Relaxed structures: W(110) on CaWO4(001) (scheelite structure)

The metal film is strained to fit the substrate, and the learned potential PET-MAD placed it. DFT then relaxed the substrate's upper half and the film's two nearest planes, with the rest of the film rigid.

The substrate's slab alone (12 Ca, 48 O and 12 W atoms), relaxed in r2SCAN+rVV10:
72
Lattice="5.2165 0 0 0 15.6496 0 0 0 30.2794" pbc="T T F"
O 4.069 0.885 5.5
O 1.153 4.341 5.501
O 4.069 6.101 5.5
O 1.153 9.557 5.501
O 4.069 11.318 5.5
O 1.153 14.774 5.501
W 0.002 0.004 6.503
Ca 2.61 2.612 6.505
W 0.002 5.221 6.503
Ca 2.61 7.829 6.505
W 0.002 10.437 6.503
Ca 2.61 13.045 6.505
O 0.915 1.295 7.402
O 4.304 3.931 7.402
O 0.915 6.512 7.402
O 4.304 9.147 7.402
O 0.915 11.728 7.402
O 4.304 14.364 7.402
O 3.473 1.25 8.287
O 1.745 3.975 8.285
O 3.473 6.466 8.287
O 1.745 9.191 8.285
O 3.473 11.683 8.287
O 1.745 14.408 8.285
W 2.61 0.003 9.245
Ca 0.001 2.611 9.237
W 2.61 5.219 9.245
Ca 0.001 7.827 9.237
W 2.61 10.436 9.245
Ca 0.001 13.044 9.237
O 1.349 0.814 10.221
O 3.867 4.403 10.221
O 1.349 6.03 10.221
O 3.867 9.62 10.221
O 1.349 11.247 10.221
O 3.867 14.836 10.221
O 3.843 1.789 11.101
O 1.375 3.428 11.101
O 3.843 7.005 11.101
O 1.375 8.645 11.101
O 3.843 12.222 11.101
O 1.375 13.861 11.101
Ca 0.001 0.001 12.074
W 2.609 2.609 12.097
Ca 0.001 5.217 12.074
W 2.609 7.825 12.097
Ca 0.001 10.434 12.074
W 2.609 13.042 12.097
O 1.727 1.36 13.041
O 3.492 3.858 13.04
O 1.727 6.576 13.041
O 3.492 9.075 13.04
O 1.727 11.793 13.041
O 3.492 14.291 13.04
O 4.29 1.326 13.908
O 0.93 3.892 13.908
O 4.29 6.543 13.908
O 0.93 9.108 13.908
O 4.29 11.759 13.908
O 0.93 14.325 13.908
Ca 2.611 0 14.812
W 0.003 2.608 14.805
Ca 2.611 5.217 14.812
W 0.003 7.825 14.805
Ca 2.611 10.433 14.812
W 0.003 13.041 14.805
O 1.143 1.72 15.811
O 4.08 3.496 15.812
O 1.143 6.937 15.811
O 4.08 8.713 15.812
O 1.143 12.153 15.811
O 4.08 13.929 15.812

The strained film alone (48 W atoms), relaxed in r2SCAN+rVV10:
48
Lattice="5.2165 0 0 0 15.6496 0 0 0 30.2794" pbc="T T F"
W 0.331 1.447 18.07
W 2.939 1.447 18.07
W 2.07 4.056 18.07
W 4.678 4.056 18.07
W 1.2 6.664 18.07
W 3.808 6.664 18.07
W 0.331 9.272 18.07
W 2.939 9.272 18.07
W 2.07 11.88 18.07
W 4.678 11.88 18.07
W 1.2 14.489 18.07
W 3.808 14.489 18.07
W 2.068 0.141 20.276
W 4.676 0.141 20.276
W 1.199 2.75 20.276
W 3.807 2.75 20.276
W 0.329 5.358 20.276
W 2.938 5.358 20.276
W 2.068 7.966 20.276
W 4.676 7.966 20.276
W 1.199 10.574 20.276
W 3.807 10.574 20.276
W 0.329 13.183 20.276
W 2.938 13.183 20.276
W 0.329 1.445 22.554
W 2.937 1.445 22.554
W 2.067 4.053 22.554
W 4.676 4.053 22.554
W 1.198 6.661 22.554
W 3.806 6.661 22.554
W 0.329 9.27 22.554
W 2.937 9.27 22.554
W 2.067 11.878 22.554
W 4.676 11.878 22.554
W 1.198 14.486 22.554
W 3.806 14.486 22.554
W 2.067 0.141 24.789
W 4.676 0.141 24.789
W 1.198 2.749 24.789
W 3.806 2.749 24.789
W 0.329 5.357 24.789
W 2.937 5.357 24.789
W 2.067 7.965 24.789
W 4.676 7.965 24.789
W 1.198 10.574 24.789
W 3.806 10.574 24.789
W 0.329 13.182 24.789
W 2.937 13.182 24.789
